Relaxed point defects in Nd2Se2S (Pnma)

Each is one defect in a periodic cell, named by the atoms that it adds and removes. Nearby atoms may have rearranged, and its site needn't be the most stable one. Unless it was free, the lattice is the bulk crystal's, which may come from another functional.

Se in place of one Nd atom (Nd23S12Se25, charge +3), loosely relaxed in r2SCAN+rVV10:
60
Lattice="0 0 11.1254 11.1743 0 0 0 12.442 0" pbc="T T T"
Nd 9.017 1.046 0.035
Nd 2.115 3.061 0.17
Nd 2.079 7.281 0.162
Nd 2.136 11.425 0.288
Se 6.65 7.119 0.485
Se 6.837 3.154 0.587
Se 6.896 11.388 0.741
Se 10.574 7.239 1.444
Se 10.618 3.137 1.462
Se 10.621 11.418 1.514
S 2.625 5.214 2.025
Nd 5.384 9.23 1.982
Nd 5.382 1.117 2.059
S 2.501 1.055 2.153
S 2.529 9.304 2.234
Nd 5.489 5.106 2.252
S 8.15 1.072 3.25
S 8.158 5.211 3.298
S 8.077 9.265 3.253
Nd 11.051 9.293 3.441
Nd 11.151 1.102 3.54
Nd 11.088 5.135 3.528
Se 5.041 7.244 4.146
Se 5.034 11.425 4.106
Se 4.969 3.06 4.181
Se 1.323 7.22 4.922
Se 1.457 3.116 5.143
Se 1.38 11.403 5.062
Nd 7.714 3.134 5.212
Nd 7.823 11.402 5.22
Nd 7.774 7.269 5.334
Nd 3.403 9.213 5.568
Nd 3.453 5.201 5.701
Se 3.685 0.206 5.87
Se 9.724 1.054 6.21
Se 9.764 5.201 6.206
Se 9.814 9.393 6.157
Se 6.082 0.917 6.829
Se 6.199 5.157 6.93
Se 6.183 9.395 6.863
S 3.057 7.351 7.644
S 3.302 11.366 7.626
Nd 0.023 3.163 7.725
Nd 0.075 7.29 7.673
Nd 11.167 11.462 7.743
S 3.107 3.746 8.233
Nd 5.686 7.309 8.825
Nd 5.88 2.996 8.958
S 8.681 3.048 9.038
S 8.633 7.335 9.005
Nd 5.865 11.365 9.096
S 8.679 11.449 9.117
Se 0.596 1.028 9.718
Se 0.552 9.395 9.729
Se 0.461 5.242 9.77
Se 3.957 4.981 9.927
Se 4.241 1 10.398
Se 4.15 9.385 10.376
Nd 8.945 5.202 11.014
Nd 8.98 9.313 11.067

Se in place of one Nd atom (Nd23S12Se25, charge -1), loosely relaxed in r2SCAN+rVV10:
60
Lattice="0 0 11.1254 11.1743 0 0 0 12.442 0" pbc="T T T"
Nd 2.168 7.267 0.231
Nd 2.138 3.1 0.277
Nd 2.199 11.446 0.293
Se 6.953 3.111 0.571
Se 6.957 7.249 0.591
Se 6.951 11.416 0.603
Se 10.584 3.127 1.366
Se 10.604 7.267 1.42
Se 10.61 11.435 1.382
Nd 5.425 1.037 2.023
Nd 5.497 5.188 2.089
Nd 5.477 9.334 2.079
S 2.648 1.048 2.228
S 2.554 5.196 2.225
S 2.538 9.342 2.246
S 8.034 1.12 3.43
Nd 11.033 5.09 3.446
S 8.101 5.188 3.425
S 8.085 9.288 3.376
Nd 10.976 9.419 3.483
Se 10.271 0.179 3.89
Se 5.086 3.119 4.124
Se 5.049 7.258 4.131
Se 5.03 11.392 4.113
Se 1.325 3.1 4.916
Se 1.299 7.28 4.9
Se 1.293 11.521 4.949
Nd 7.769 11.394 5.335
Nd 7.779 7.253 5.417
Nd 7.782 3.153 5.46
Nd 3.39 1.082 5.565
Nd 3.383 5.176 5.628
Nd 3.406 9.324 5.627
Se 9.799 1.031 6.24
Se 9.858 5.198 6.207
Se 9.829 9.349 6.219
Se 6.139 1.035 6.921
Se 6.151 9.332 6.934
Se 6.145 5.197 6.956
Nd 0.251 3.145 7.64
S 3.099 11.394 7.598
S 3.135 3.119 7.663
Nd 0.167 7.284 7.66
S 3.093 7.27 7.658
Nd 0.192 11.388 7.707
S 8.703 3.064 8.852
S 8.676 7.272 8.922
Nd 5.706 3.097 8.979
Nd 5.701 7.262 8.998
Nd 5.735 11.414 8.975
S 8.697 11.421 8.962
Se 0.633 1.035 9.708
Se 0.645 5.215 9.689
Se 0.618 9.346 9.761
Se 4.227 1.026 10.422
Se 4.228 5.182 10.496
Se 4.221 9.355 10.486
Nd 9.079 5.164 10.911
Nd 9.027 9.331 10.947
Nd 9.079 1.073 10.959

Se in place of one Nd atom (Nd23S12Se25, charge -3), loosely relaxed in r2SCAN+rVV10:
60
Lattice="0 0 11.1254 11.1743 0 0 0 12.442 0" pbc="T T T"
Nd 2.192 7.257 0.043
Nd 2.178 11.398 0.048
Se 6.885 3.112 0.609
Se 6.943 7.275 0.608
Se 6.91 11.415 0.627
Se 10.635 7.235 1.336
Se 10.649 3.125 1.388
Se 10.628 11.372 1.402
S 2.483 1.05 1.981
S 2.503 5.207 2.053
Nd 5.438 5.203 2.129
S 2.516 9.275 2.073
Nd 5.426 9.334 2.089
Nd 5.357 1.061 2.174
S 8.141 1.046 3.285
S 8.141 5.218 3.333
S 8.106 9.296 3.33
Nd 11.018 9.257 3.436
Nd 0.029 1.01 3.47
Nd 11.086 5.156 3.453
Se 5.017 3.162 4.124
Se 5.004 11.371 4.09
Se 5.016 7.265 4.174
Se 1.322 11.254 4.792
Se 1.426 3.148 4.877
Se 1.378 7.236 4.92
Nd 7.738 3.091 5.313
Nd 7.727 11.431 5.288
Nd 7.781 7.254 5.371
Nd 3.418 9.378 5.662
Nd 3.438 5.13 5.799
Se 9.816 1.037 6.12
Se 9.832 5.151 6.179
Se 9.796 9.325 6.177
Se 6.246 1.04 6.934
Se 6.212 5.198 6.942
Se 6.173 9.362 6.92
Se 2.727 0.729 7.076
Nd 0.258 3.013 7.598
Nd 0.122 7.254 7.633
Nd 0.181 11.477 7.568
S 3.072 7.331 7.75
S 2.993 3.579 8.013
S 2.978 11.148 7.991
Nd 5.764 3.092 8.947
S 8.65 7.265 8.94
S 8.706 3.097 8.997
Nd 5.753 7.285 8.992
S 8.713 11.425 8.997
Nd 5.855 11.452 8.971
Se 0.49 5.201 9.701
Se 0.515 9.315 9.683
Se 0.494 1.026 9.788
Se 4.295 1.03 10.441
Se 4.342 5.243 10.519
Se 4.299 9.358 10.455
Nd 8.984 5.169 10.994
Nd 9.005 9.338 10.993
Nd 8.99 1.047 11.083
Nd 2.208 3.154 11.11

Se in place of one Nd atom (Nd23S12Se25, charge +2, atomic moments summing to 0.7 μB), loosely relaxed in r2SCAN+rVV10:
60
Lattice="0 0 11.1254 11.1743 0 0 0 12.442 0" pbc="T T T"
Nd 9.011 1.039 0.018
Nd 2.09 7.282 0.14
Nd 2.109 3.059 0.164
Nd 2.148 11.422 0.231
Se 6.682 7.101 0.484
Se 6.85 3.151 0.604
Se 6.92 11.387 0.698
Se 10.59 7.243 1.423
Se 10.614 3.144 1.462
Se 10.626 11.429 1.492
S 2.639 5.209 2.015
Nd 5.409 9.253 2.004
S 2.484 1.057 2.126
Nd 5.376 1.067 2.1
S 2.513 9.307 2.179
Nd 5.504 5.117 2.251
S 8.148 1.085 3.242
S 8.132 9.234 3.224
S 8.164 5.198 3.311
Nd 11.072 9.305 3.437
Nd 11.155 1.1 3.539
Nd 11.108 5.171 3.51
Se 5.051 11.339 4.004
Se 4.958 3.075 4.177
Se 5.036 7.255 4.151
Se 1.354 7.256 4.917
Se 1.449 3.152 5.11
Se 1.383 11.432 5.07
Nd 7.702 3.129 5.22
Nd 7.764 11.387 5.151
Nd 7.778 7.27 5.329
Nd 3.45 9.31 5.6
Nd 3.461 5.228 5.704
Se 9.8 9.384 6.14
Se 3.543 0.267 6.181
Se 9.706 1.056 6.19
Se 9.781 5.205 6.188
Se 6.034 0.895 6.876
Se 6.213 5.155 6.937
Se 6.188 9.396 6.88
Nd 0.032 3.157 7.703
Nd 0.088 7.299 7.655
S 3.066 7.367 7.655
Nd 11.164 11.453 7.717
S 3.155 11.281 7.821
S 3.124 3.737 8.213
Nd 5.7 7.297 8.84
Nd 5.888 2.989 8.973
S 8.689 3.056 9.026
S 8.64 7.327 8.986
Nd 5.854 11.35 9.102
S 8.685 11.445 9.095
Se 0.581 1.041 9.704
Se 0.463 5.24 9.744
Se 0.543 9.382 9.724
Se 3.962 4.971 9.923
Se 4.247 1.012 10.421
Se 4.182 9.346 10.406
Nd 8.953 5.2 11.001
Nd 8.981 9.311 11.058

Se in place of one Nd atom (Nd23S12Se25, charge -2, atomic moments summing to 0.7 μB), loosely relaxed in r2SCAN+rVV10:
60
Lattice="0 0 11.1254 11.1743 0 0 0 12.442 0" pbc="T T T"
Nd 2.193 7.255 0.033
Nd 2.181 11.415 0.052
Se 6.909 3.108 0.631
Se 6.926 7.273 0.607
Se 6.927 11.414 0.641
Se 10.656 3.115 1.411
Se 10.648 7.236 1.354
Se 10.643 11.385 1.423
S 2.487 1.049 1.998
S 2.505 5.208 2.047
Nd 5.433 5.184 2.108
S 2.517 9.282 2.057
Nd 5.423 9.346 2.076
Nd 5.37 1.052 2.188
S 8.146 1.044 3.275
S 8.148 5.223 3.316
S 8.123 9.29 3.309
Nd 11.038 9.273 3.432
Nd 0.029 1.018 3.473
Nd 11.084 5.163 3.454
Se 5.003 3.162 4.133
Se 4.994 11.361 4.11
Se 5.004 7.256 4.162
Se 1.426 3.151 4.917
Se 1.384 7.234 4.922
Se 1.363 11.255 4.861
Nd 7.722 3.09 5.293
Nd 7.714 11.425 5.271
Nd 7.766 7.25 5.35
Nd 3.441 9.337 5.664
Nd 3.443 5.126 5.785
Se 9.802 1.036 6.115
Se 9.812 5.152 6.176
Se 9.787 9.333 6.168
Se 2.61 0.833 6.867
Se 6.205 1.042 6.938
Se 6.199 5.178 6.945
Se 6.174 9.362 6.931
Nd 0.195 3.018 7.623
Nd 0.104 7.257 7.635
Nd 0.138 11.479 7.598
S 3.072 7.298 7.747
S 3 3.385 8.04
S 2.999 11.32 7.968
Nd 5.817 3.08 8.983
S 8.719 3.101 9.019
Nd 5.759 7.274 8.989
S 8.658 7.267 8.962
S 8.729 11.418 9.021
Nd 5.89 11.464 8.99
Se 0.507 5.202 9.683
Se 0.532 9.329 9.671
Se 0.499 1.028 9.781
Se 4.288 9.382 10.406
Se 4.313 1.034 10.466
Se 4.324 5.216 10.475
Nd 8.997 5.173 11.007
Nd 9.017 9.335 11.013
Nd 8.997 1.047 11.095
Nd 2.204 3.14 11.123

Nd in place of one S atom (Nd25S11Se24, charge +3), loosely relaxed in r2SCAN+rVV10:
60
Lattice="0 0 11.1254 11.1743 0 0 0 12.442 0" pbc="T T T"
Se 3.862 1.043 0.157
Nd 2.166 7.247 0.161
Se 7.097 3.116 0.553
Se 6.971 7.265 0.625
Se 7.1 11.39 0.552
Se 10.71 11.535 1.34
Se 10.771 2.915 1.362
Se 10.6 7.236 1.384
Nd 6.034 1.018 2.103
S 2.507 5.001 2.084
Nd 5.479 5.141 2.091
S 2.497 9.443 2.089
Nd 5.46 9.379 2.095
Nd 2.836 1.207 2.951
Nd 11.058 9.364 3.339
S 8.075 5.096 3.377
Nd 11.042 5.117 3.356
S 8.058 9.425 3.387
Nd 10.684 1.007 3.58
S 8.075 1.048 3.711
Se 4.911 2.963 4.111
Se 4.984 7.256 4.092
Se 4.834 11.62 4.089
Se 1.376 7.247 4.768
Se 1.429 11.604 4.83
Se 1.384 2.931 4.883
Nd 7.749 7.26 5.306
Nd 7.725 3.168 5.551
Nd 7.712 11.356 5.551
Nd 3.403 5.212 5.682
Nd 3.395 9.279 5.665
Se 9.856 5.194 6.063
Se 9.868 9.336 6.052
Se 9.739 1.031 6.337
Nd 3.374 0.998 6.43
Se 6.104 5.185 6.927
Se 6.093 9.336 6.917
Se 6.118 1.035 7.183
Nd 0.158 7.26 7.484
Nd 0.044 3.166 7.587
S 3.074 7.255 7.644
Nd 0.048 11.352 7.584
S 3.035 3.254 7.943
S 3.019 11.228 7.962
S 8.63 3.205 8.788
S 8.647 7.263 8.842
S 8.621 11.293 8.783
Nd 5.795 7.26 8.986
Nd 5.762 3.228 9.064
Nd 5.762 11.289 9.066
Se 0.635 1.032 9.515
Se 0.496 5.313 9.604
Se 0.506 9.209 9.605
Se 4.296 5.265 10.502
Se 4.285 9.248 10.505
Nd 9.113 1.033 10.676
Nd 2.089 3.348 10.871
Nd 9.029 5.252 10.889
Nd 9.039 9.27 10.91
Nd 2.082 11.158 10.927

Nd in place of one S atom (Nd25S11Se24, charge +5), loosely relaxed in r2SCAN+rVV10:
60
Lattice="0 0 11.1254 11.1743 0 0 0 12.442 0" pbc="T T T"
Nd 2.188 7.195 0.021
Se 3.865 0.906 0.214
Se 7.008 3.121 0.6
Se 7.082 11.467 0.648
Se 6.987 7.234 0.668
Se 10.677 3.056 1.381
Se 10.644 7.306 1.379
Se 10.958 11.649 1.431
S 2.487 5.163 2.049
S 2.527 9.458 1.975
Nd 5.443 5.178 2.134
Nd 5.597 9.327 2.095
Nd 5.915 1.169 2.269
Nd 2.602 11.976 2.604
S 8.078 5.129 3.38
Nd 11.093 5.201 3.382
Nd 10.964 9.342 3.414
S 8.115 9.436 3.379
S 8.151 0.981 3.594
Nd 10.78 1.179 3.622
Se 4.96 7.299 4.143
Se 4.909 3.048 4.194
Se 4.937 11.485 4.187
Se 1.401 7.325 4.826
Se 1.443 3.033 4.864
Se 1.292 11.525 5.022
Nd 7.723 7.242 5.32
Nd 7.701 3.178 5.495
Nd 7.735 11.364 5.57
Nd 3.417 5.225 5.8
Nd 3.437 9.256 5.889
Nd 3.438 1.147 6.129
Se 9.839 5.183 6.086
Se 9.812 9.306 6.126
Se 9.718 1.075 6.326
Se 6.132 5.187 6.963
Se 6.146 9.335 7.002
Se 6.14 1.032 7.134
Nd 0.106 7.219 7.517
Nd 0.092 3.158 7.599
Nd 11.104 11.39 7.641
S 3.037 7.234 7.814
S 3.067 11.37 7.862
S 3.052 3.167 7.97
S 8.653 3.194 8.886
S 8.658 7.253 8.928
S 8.602 11.349 8.874
Nd 5.815 7.227 9.031
Nd 5.772 3.178 9.058
Nd 5.777 11.363 9.111
Se 0.58 1.053 9.567
Se 0.512 5.241 9.637
Se 0.417 9.18 9.6
Se 4.32 5.207 10.514
Se 4.354 9.251 10.502
Nd 2.133 11.148 10.512
Nd 9.094 1.079 10.807
Nd 8.996 9.267 10.929
Nd 2.105 3.299 11.035
Nd 9.042 5.21 10.964

Nd in place of one S atom (Nd25S11Se24, charge +4, atomic moments summing to 0.6 μB), loosely relaxed in r2SCAN+rVV10:
60
Lattice="0 0 11.1254 11.1743 0 0 0 12.442 0" pbc="T T T"
Nd 2.17 7.251 0.21
Se 7.089 3.117 0.583
Se 6.973 7.258 0.637
Se 7.088 11.395 0.579
Se 10.8 2.905 1.372
Se 10.609 7.249 1.414
Se 10.779 11.591 1.367
Nd 5.964 1.033 2.134
S 2.51 4.939 2.069
Nd 5.489 5.134 2.095
Nd 5.479 9.382 2.087
S 2.502 9.497 2.07
Nd 2.712 1.135 2.815
S 8.077 5.074 3.388
Nd 11.065 5.115 3.374
S 8.073 9.434 3.384
Nd 11.069 9.385 3.366
Nd 10.672 1.027 3.648
S 8.059 1.044 3.676
Se 4.849 2.932 4.128
Se 4.975 7.253 4.077
Se 4.829 11.59 4.094
Se 1.39 7.251 4.765
Se 1.411 11.599 4.84
Se 1.392 2.929 4.88
Nd 7.738 7.258 5.279
Nd 7.695 3.158 5.547
Nd 7.686 11.354 5.534
Nd 3.412 5.214 5.715
Nd 3.413 9.302 5.695
Se 9.848 5.194 6.078
Se 9.854 9.326 6.072
Nd 3.424 1.03 6.298
Se 9.693 1.029 6.366
Se 6.113 5.187 6.935
Se 6.111 9.328 6.929
Se 6.156 1.038 7.189
Nd 0.153 7.26 7.489
Nd 0.042 3.149 7.583
Nd 0.055 11.365 7.578
S 3.076 7.266 7.663
S 3.024 3.244 7.923
S 3.02 11.263 7.919
S 8.627 3.223 8.828
S 8.632 11.293 8.828
S 8.667 7.269 8.877
Nd 5.791 7.255 8.981
Nd 5.735 3.196 9.091
Nd 5.736 11.315 9.085
Se 0.611 1.03 9.535
Se 0.508 5.307 9.605
Se 0.521 9.204 9.612
Se 4.3 5.281 10.503
Se 4.291 9.237 10.498
Nd 9.098 1.031 10.699
Nd 2.103 3.343 10.834
Nd 9.036 5.241 10.902
Nd 9.044 9.275 10.906
Nd 2.1 11.165 10.868
Se 3.959 1.038 11.097

Nd in place of one Se atom (Nd25S12Se23, charge +3), loosely relaxed in r2SCAN+rVV10:
60
Lattice="0 0 11.1254 11.1743 0 0 0 12.442 0" pbc="T T T"
Nd 2.152 7.248 0.164
Se 6.985 3.092 0.594
Se 6.958 7.259 0.59
Se 6.984 11.424 0.584
Nd 2.185 3.314 0.74
Nd 2.181 11.182 0.696
Se 10.56 3.073 1.391
Se 10.582 7.256 1.356
Se 10.568 11.44 1.372
Nd 5.539 5.22 2.074
Nd 5.54 9.309 2.078
Nd 5.661 1.033 2.216
S 2.554 1.015 2.38
S 2.549 5.385 2.381
S 2.543 9.152 2.374
S 8.065 5.169 3.416
S 8.073 9.345 3.411
S 8.126 1.029 3.482
Nd 10.967 1.035 3.517
Nd 10.902 5.222 3.467
Nd 10.914 9.3 3.465
Se 5.002 3.154 4.103
Se 5.019 7.262 4.124
Se 5.007 11.353 4.116
Se 1.246 3.176 4.894
Se 1.247 11.34 4.906
Se 1.215 7.255 4.978
Nd 3.354 1.032 5.358
Nd 7.654 7.259 5.446
Nd 7.69 3.122 5.456
Nd 7.695 11.388 5.47
Nd 3.356 5.26 5.562
Nd 3.354 9.246 5.578
Se 9.736 5.277 6.197
Se 9.725 9.253 6.2
Se 9.805 1.033 6.264
Se 6.034 1.037 6.942
Se 6.049 5.171 6.968
Se 6.049 9.344 6.979
S 3.038 3.048 7.543
Nd 11.068 3.263 7.572
Nd 11.095 11.241 7.587
S 3.032 11.458 7.561
Nd 0.142 7.259 7.746
S 3.048 7.253 7.68
S 8.594 3.121 8.868
S 8.637 7.252 8.915
S 8.607 11.392 8.87
Nd 2.239 1.048 8.961
Nd 5.746 3.132 9.017
Nd 5.655 7.251 9.02
Nd 5.744 11.384 9.017
Se 0.643 5.093 9.757
Se 0.64 9.414 9.762
Se 4.193 5.133 10.516
Se 4.197 9.373 10.515
Se 4.272 1.042 10.715
Nd 9.04 1.037 10.869
Nd 9.027 5.198 10.893
Nd 9.018 9.318 10.892

Nd in place of one Se atom (Nd25S12Se23, charge +5), loosely relaxed in r2SCAN+rVV10:
60
Lattice="0 0 11.1254 11.1743 0 0 0 12.442 0" pbc="T T T"
Nd 2.137 3.166 0.143
Nd 2.138 11.344 0.133
Nd 2.182 7.259 0.259
Se 6.852 7.263 0.581
Se 6.965 3.033 0.708
Se 6.968 11.48 0.687
Se 10.573 3.095 1.402
Se 10.613 7.265 1.44
Se 10.577 11.419 1.387
Nd 5.27 1.032 1.923
S 2.535 1.028 2.015
Nd 5.395 5.197 2.043
Nd 5.403 9.328 2.049
S 2.5 5.128 2.206
S 2.501 9.382 2.202
S 8.109 5.304 3.216
S 8.103 9.231 3.233
Nd 0.166 1.034 3.296
Nd 11.047 5.177 3.479
Nd 11.044 9.341 3.475
Se 4.906 3.039 4.038
Se 5.037 7.257 4.112
Se 4.918 11.475 4.052
S 8.942 1.031 4.721
Se 1.302 7.255 4.923
Se 1.316 3.043 4.98
Se 1.319 11.465 4.975
Nd 7.523 3.425 5.091
Nd 7.528 11.084 5.134
Nd 7.767 7.254 5.382
Nd 3.432 5.238 5.632
Nd 3.427 9.277 5.64
Nd 3.414 1.035 5.802
Se 9.78 5.112 6.186
Se 9.789 9.374 6.187
Se 6.149 5.186 6.93
Se 6.143 9.318 6.942
Se 6.206 1.043 6.993
Nd 8.976 1.063 7.482
S 3.173 3.174 7.728
Nd 0.449 3.425 7.726
Nd 0.073 7.25 7.653
S 3.043 7.251 7.668
Nd 0.417 11.106 7.716
S 3.155 11.34 7.733
S 8.696 3.178 9.014
Nd 5.675 7.251 8.981
S 8.644 7.254 8.985
S 8.691 11.358 8.974
Nd 5.697 3.152 9.07
Nd 5.691 11.364 9.062
Se 0.386 1.043 9.362
Se 0.556 5.276 9.813
Se 0.559 9.237 9.792
Se 4.126 1.039 10.352
Se 4.203 5.184 10.473
Se 4.207 9.329 10.472
Nd 9.036 1.041 11.118
Nd 8.969 5.275 11.079
Nd 8.978 9.247 11.052

Nd in place of one Se atom (Nd25S12Se23, charge +4, atomic moments summing to 0.3 μB), loosely relaxed in r2SCAN+rVV10:
60
Lattice="0 0 11.1254 11.1743 0 0 0 12.442 0" pbc="T T T"
Nd 2.162 7.251 0.163
Se 6.981 3.076 0.597
Se 6.962 7.259 0.582
Se 6.977 11.436 0.595
Nd 2.234 3.322 0.779
Nd 2.222 11.181 0.75
Se 10.597 7.258 1.343
Se 10.602 3.064 1.351
Se 10.596 11.449 1.352
Nd 5.554 5.223 2.07
Nd 5.55 9.298 2.073
Nd 5.642 1.035 2.221
S 2.552 1.023 2.399
S 2.55 5.403 2.401
S 2.544 9.119 2.394
S 8.069 5.159 3.409
S 8.071 9.352 3.411
S 8.117 1.033 3.455
Nd 10.952 1.034 3.502
Nd 10.899 5.224 3.465
Nd 10.903 9.292 3.468
Se 5 3.165 4.092
Se 5.02 7.257 4.129
Se 5.005 11.345 4.101
Se 1.241 3.173 4.882
Se 1.241 11.342 4.893
Se 1.205 7.257 4.988
Nd 3.357 1.034 5.342
Nd 7.659 7.256 5.429
Nd 7.676 3.112 5.451
Nd 7.683 11.399 5.457
Nd 3.354 5.257 5.568
Nd 3.356 9.253 5.577
Se 9.799 1.034 6.242
Se 9.722 5.263 6.204
Se 9.718 9.253 6.209
Se 6.021 1.035 6.946
Se 6.052 5.173 6.972
Se 6.056 9.342 6.977
Nd 11.073 3.266 7.548
S 3.012 3.035 7.556
Nd 11.078 11.247 7.558
S 3.01 11.482 7.569
S 3.048 7.256 7.681
Nd 0.149 7.257 7.764
S 8.613 3.09 8.882
S 8.648 7.257 8.92
S 8.614 11.432 8.887
Nd 2.193 1.046 8.985
Nd 5.75 3.132 9.013
Nd 5.651 7.254 9.019
Nd 5.745 11.377 9.014
Se 0.654 5.043 9.75
Se 0.652 9.459 9.755
Se 4.187 5.131 10.516
Se 4.188 9.379 10.516
Se 4.256 1.039 10.713
Nd 9.018 1.036 10.9
Nd 9.033 5.194 10.889
Nd 9.03 9.321 10.89
